Relaxed crystal structures

TaAs2 (C2/m), relaxed in PBE:
{"group": "C2/m", "cell": {"a": 9.435, "b": 3.42, "c": 7.838, "beta": 119.71}, "sites": [["Ta", "4i", 0.843, 0, 0.3045], ["As", "4i", 0.5944, 0, 0.3925], ["As", "4i", 0.1405, 0, 0.0276]]}

TaFeAs (Pnma), relaxed in PBE:
{"group": "Pnma", "cell": {"a": 6.289, "b": 3.751, "c": 7.106}, "sites": [["Ta", "4c", 0.0209, 0.25, 0.6787], ["Fe", "4c", 0.1421, 0.25, 0.0632], ["As", "4c", 0.7736, 0.25, 0.1201]]}

Ta2BAs (P63/mmc), relaxed in PBE:
{"group": "P6_3/mmc", "cell": {"a": 3.382, "c": 12.006}, "sites": [["Ta", "4f", "1/3", "2/3", 0.0992], ["As", "2d", "1/3", "2/3", 0.75], ["B", "2a", 0, 0, 0]]}

Ta3B2As2 (P-6m2), relaxed in PBE:
{"group": "P-6m2", "cell": {"a": 3.279, "c": 10.355}, "sites": [["Ta", "1a", 0, 0, 0], ["Ta", "2g", 0, 0, 0.3526], ["As", "2h", "1/3", "2/3", 0.1724], ["B", "1d", "1/3", "2/3", 0.5], ["B", "1f", "2/3", "1/3", 0.5]]}

Ta3BAs2 (P63/mmc), relaxed in PBE:
{"group": "P6_3/mmc", "cell": {"a": 3.4, "c": 18.918}, "sites": [["B", "2a", 0, 0, 0], ["Ta", "4f", "1/3", "2/3", 0.0625], ["Ta", "2c", "1/3", "2/3", 0.25], ["As", "4f", "1/3", "2/3", 0.6589]]}

Ta2BAs (P63/mmc), relaxed in PBE:
{"group": "P6_3/mmc", "cell": {"a": 3.372, "c": 24.121}, "sites": [["Ta", "2a", 0, 0, 0], ["B", "4f", "1/3", "2/3", 0.554], ["Ta", "4f", "1/3", "2/3", 0.1018], ["As", "4e", 0, 0, 0.178], ["Ta", "2c", "1/3", "2/3", 0.25]]}

Ta5BAs3 (P63/mcm), relaxed in PBE:
{"group": "P6_3/mcm", "cell": {"a": 7.534, "c": 5.717}, "sites": [["Ta", "4d", "1/3", "2/3", 0], ["Ta", "6g", 0.2346, 0, 0.25], ["As", "6g", 0.5975, 0, 0.25], ["B", "2b", 0, 0, 0]]}

Ta5Ge3B (P63/mcm), no spin, relaxed in PBE:
{"group": "P6_3/mcm", "cell": {"a": 7.727, "c": 5.365}, "sites": [["Ta", "4d", "1/3", "2/3", 0], ["Ta", "6g", 0.2432, 0, 0.25], ["Ge", "6g", 0.5984, 0, 0.25], ["B", "2b", 0, 0, 0]]}
